Relaxed structures from a DFT study of the gas-phase ligand exchange Pt(acac)2 + Al(CH3)3 → Pt(acac)(CH3) + Al(acac)(CH3)2; acac: acetylacetonate

They can include metastable forms and fragments. Learned potentials proposed many of the starting structures.

A free molecule (6 C, 10 H, 2 O and 1 Pt atoms, singlet), relaxed in ωB97X-D3(BJ):
19
pbc="F F F"
Pt 1.952 0.181 0.425
C 3.486 0.483 -0.838
H 3.384 1.43 -1.395
H 3.588 -0.336 -1.569
H 4.422 0.533 -0.244
C -1.285 0.075 -2.248
H -1.089 1.043 -2.735
H -2.367 -0.061 -2.126
H -0.888 -0.711 -2.907
C -0.555 0.029 -0.928
O 0.717 0.189 -1.079
C -1.269 -0.17 0.251
H -2.348 -0.283 0.143
C -0.75 -0.242 1.571
C -1.703 -0.465 2.721
H -1.609 0.372 3.43
H -1.408 -1.381 3.256
H -2.747 -0.553 2.396
O 0.467 -0.134 1.877

The products' complex (1 Al, 13 C, 23 H, 4 O and 1 Pt atoms, singlet), relaxed in ωB97X-D3(BJ):
42
pbc="F F F"
Pt 0.387 0.836 -1.415
C -3.368 -1.41 -1.3
H -3.6 -2.484 -1.319
H -3.898 -0.915 -2.129
H -3.739 -0.963 -0.366
C -1.887 -1.127 -1.436
O -1.57 0.091 -1.266
C -1.019 -2.195 -1.73
H -1.475 -3.183 -1.809
C 0.369 -2.126 -1.978
C 1.118 -3.403 -2.285
H 1.651 -3.286 -3.24
H 0.461 -4.281 -2.333
H 1.878 -3.559 -1.504
O 1.088 -1.081 -1.979
C -1.72 -1.525 2.163
H -2.684 -1.133 2.514
H -1.851 -2.094 1.232
H -1.315 -2.219 2.917
C -0.712 -0.437 1.927
O 0.367 -0.804 1.343
C -0.947 0.875 2.372
H -1.897 1.097 2.856
C 0.017 1.891 2.296
C -0.244 3.247 2.884
H -1.196 3.293 3.428
H 0.587 3.515 3.554
H -0.254 3.979 2.062
O 1.167 1.744 1.742
Al 1.538 0.388 0.583
C 2.226 1.651 -1.73
H 2.965 0.875 -1.987
H 2.646 2.269 -0.916
H 2.116 2.329 -2.595
C -0.314 2.66 -0.905
H -0.708 3.13 -1.826
H -1.158 2.557 -0.203
H 0.435 3.343 -0.475
C 3.355 -0.278 0.699
H 3.543 -1.019 -0.095
H 3.539 -0.769 1.67
H 4.101 0.524 0.582

The reactants' complex (1 Al, 13 C, 23 H, 4 O and 1 Pt atoms, singlet), relaxed in ωB97X-D3(BJ):
42
pbc="F F F"
Pt -0.584 -0.89 0.246
C 2.162 -0.51 3.449
H 2.611 -1.232 4.143
H 2.955 -0.008 2.874
H 1.628 0.268 4.016
C 1.208 -1.16 2.482
O 0.625 -0.337 1.704
C 1.031 -2.554 2.488
H 1.602 -3.12 3.223
C 0.178 -3.283 1.646
C 0.076 -4.779 1.796
H 0.371 -5.254 0.848
H 0.707 -5.16 2.608
H -0.974 -5.051 1.987
O -0.561 -2.807 0.718
C -1.791 3.071 -0.69
H -1.775 3.318 0.382
H -2.711 3.455 -1.149
H -0.92 3.556 -1.151
C -1.677 1.584 -0.838
O -0.603 1.063 -0.287
C -2.639 0.857 -1.506
H -3.455 1.423 -1.956
C -2.623 -0.548 -1.763
C -3.574 -1.098 -2.793
H -3.698 -2.179 -2.653
H -3.149 -0.915 -3.794
H -4.547 -0.589 -2.745
O -1.867 -1.39 -1.211
Al 1.272 1.728 -0.754
C 1.642 2.957 0.743
H 1.563 2.437 1.714
H 2.667 3.365 0.678
H 0.961 3.826 0.782
C 0.938 2.523 -2.549
H 0.104 2.044 -3.095
H 1.839 2.356 -3.168
H 0.753 3.612 -2.563
C 2.376 0.098 -0.919
H 3.315 0.377 -1.434
H 2.661 -0.376 0.034
H 1.901 -0.679 -1.543
